Relaxed point defects in HgCd2S3 (Cc)

Each is one defect in a periodic cell, named by the atoms that it adds and removes. Nearby atoms may have rearranged, and its site needn't be the most stable one. Unless it was free, the lattice is the bulk crystal's, which may come from another functional.

Tl in place of one Cd atom (Cd15Hg8S24Tl, charge +1), loosely relaxed in HSE06:
48
Lattice="5.9931 -6.2182 -6.7756 5.9931 6.2182 -6.7756 8.3714 -6.2182 6.7745" pbc="T T T"
Hg 10.681 -1.038 -10.177
S 9.59 -3.147 -9.309
S 13.185 -1.033 -9.338
S 9.588 1.058 -9.31
Cd 9.6 -3.096 -6.779
Cd 13.18 -1.026 -6.768
Hg 13.193 -5.176 -6.743
Hg 9.568 1.035 -6.742
S 8.382 -5.183 -5.912
S 15.602 -5.182 -5.936
S 11.98 -3.09 -5.942
S 8.378 -1.06 -5.94
S 11.993 1.035 -5.939
S 8.383 3.133 -5.933
Cd 15.572 -9.319 -3.393
Hg 11.986 -7.31 -3.406
Tl 8.389 -5.195 -3.388
Cd 15.571 -5.184 -3.406
Cd 4.771 -3.111 -3.399
Cd 11.973 -3.098 -3.414
Hg 8.405 -0.977 -3.395
Cd 4.798 1.021 -3.413
Cd 11.991 1.025 -3.403
Cd 8.406 3.087 -3.41
S 14.381 -7.25 -2.556
S 7.206 -3.13 -2.557
S 14.351 -3.143 -2.552
S 10.798 -1.041 -2.551
S 10.778 -9.358 -2.546
S 10.761 -5.184 -2.545
S 3.611 -1.037 -2.544
S 7.18 1.058 -2.541
Hg 14.264 -11.39 -0.012
Cd 10.781 -9.33 -0.012
Cd 14.363 -7.246 -0.027
Cd 7.188 -3.119 0.018
Cd 14.374 -3.12 -0.023
Cd 3.599 -1.049 -0.017
Cd 10.78 -1.03 -0.02
Hg 10.752 -5.182 0.104
S 9.571 -7.282 0.839
S 13.182 -5.181 0.83
S 9.573 -3.077 0.843
S 13.173 -1.066 0.835
S 5.985 -1.048 0.821
S 13.167 -9.292 0.85
Hg 9.555 -7.279 3.411
S 8.39 -5.169 4.225

Tl in place of one Cd atom (Cd15Hg8S24Tl, atomic moments summing to 0.7 μB), relaxed in HSE06:
48
Lattice="5.9931 -6.2182 -6.7756 5.9931 6.2182 -6.7756 8.3714 -6.2182 6.7745" pbc="T T T"
Hg 10.734 -1.033 -10.16
S 9.589 -3.139 -9.326
S 13.12 -1.132 -9.259
S 9.585 1.054 -9.311
Cd 9.6 -3.097 -6.798
Cd 16.751 -3.107 -6.764
Cd 6 -1.031 -6.762
Cd 6.001 3.108 -6.761
Hg 13.157 -5.181 -6.731
Cd 13.162 -1.045 -6.734
Hg 9.556 1.042 -6.746
S 8.375 -5.177 -6.067
S 15.581 -5.18 -5.914
S 11.962 -3.102 -5.884
S 8.395 -1.058 -5.92
S 11.98 1.036 -5.927
S 8.392 3.139 -5.911
Cd 15.576 -9.337 -3.376
Tl 8.418 -5.187 -3.385
Cd 15.566 -5.188 -3.382
Cd 4.761 -3.104 -3.398
Cd 12.014 -3.091 -3.358
Hg 8.384 -1.043 -3.364
Cd 4.828 1.03 -3.362
Cd 11.944 1.031 -3.4
Cd 8.392 3.099 -3.38
Hg 11.999 -7.276 -3.327
S 10.772 -9.346 -2.523
S 14.421 -7.267 -2.518
S 14.401 -3.12 -2.518
S 7.111 -3.04 -2.471
S 3.61 -1.029 -2.55
S 10.793 -1.042 -2.529
S 7.209 1.046 -2.512
S 10.925 -5.164 -2.441
Hg 14.3 -11.392 -0.014
Cd 3.603 -1.041 -0.022
Cd 10.76 -1.03 0.002
Hg 10.778 -5.179 0.111
Cd 7.167 -3.095 0.057
S 13.153 -9.302 0.848
S 13.156 -1.052 0.836
S 9.564 -7.269 0.862
S 13.216 -5.18 0.886
S 9.566 -3.085 0.864
S 5.967 -1.037 0.893
Hg 9.563 -7.238 3.434
S 8.34 -5.16 4.203

Tl in place of one Cd atom (Cd15Hg8S24Tl, charge -1), relaxed in HSE06:
48
Lattice="5.9931 -6.2182 -6.7756 5.9931 6.2182 -6.7756 8.3714 -6.2182 6.7745" pbc="T T T"
Hg 10.82 -1.005 -10.179
Cd 14.323 -3.069 -10.139
S 9.634 -3.122 -9.369
S 13.15 -1.054 -9.269
S 9.556 1.035 -9.327
Cd 9.568 -3.093 -6.845
Cd 16.7 -3.101 -6.752
Cd 13.115 -1.054 -6.774
Cd 5.984 -1.016 -6.759
Hg 9.505 1.044 -6.768
Hg 13.108 -5.19 -6.714
S 8.315 -5.186 -6.361
S 15.548 -5.188 -5.899
S 11.922 -3.097 -5.869
S 8.379 -1.071 -5.903
S 11.922 1.024 -5.941
S 8.362 3.139 -5.903
Tl 8.781 -5.108 -3.515
Cd 15.525 -5.197 -3.367
Cd 4.752 -3.144 -3.433
Cd 11.84 1.025 -3.432
Hg 11.996 -7.287 -3.268
Cd 12.1 -3.031 -3.342
Hg 8.307 -1.185 -3.345
Cd 4.91 1.035 -3.28
S 3.651 -1.038 -2.586
S 10.731 -9.342 -2.516
S 14.469 -7.308 -2.504
S 14.487 -3.065 -2.514
S 10.751 -1.059 -2.53
S 7.279 1.028 -2.471
S 7.039 -3.098 -2.429
S 11.395 -5.126 -2.218
Hg 14.245 -11.403 -0.052
Cd 3.575 -1.062 -0.058
Cd 14.335 -3.134 0.004
Cd 10.711 -1.044 0.003
Cd 7.112 -3.088 0.069
Hg 10.769 -5.201 0.199
S 13.108 -9.301 0.818
S 13.11 -1.061 0.809
S 9.512 -7.273 0.882
S 9.521 -3.091 0.875
S 5.917 -1.039 0.939
S 13.247 -5.187 0.975
Cd 9.62 -3.154 3.41
Hg 9.614 -7.133 3.473
S 8.252 -5.138 4.135
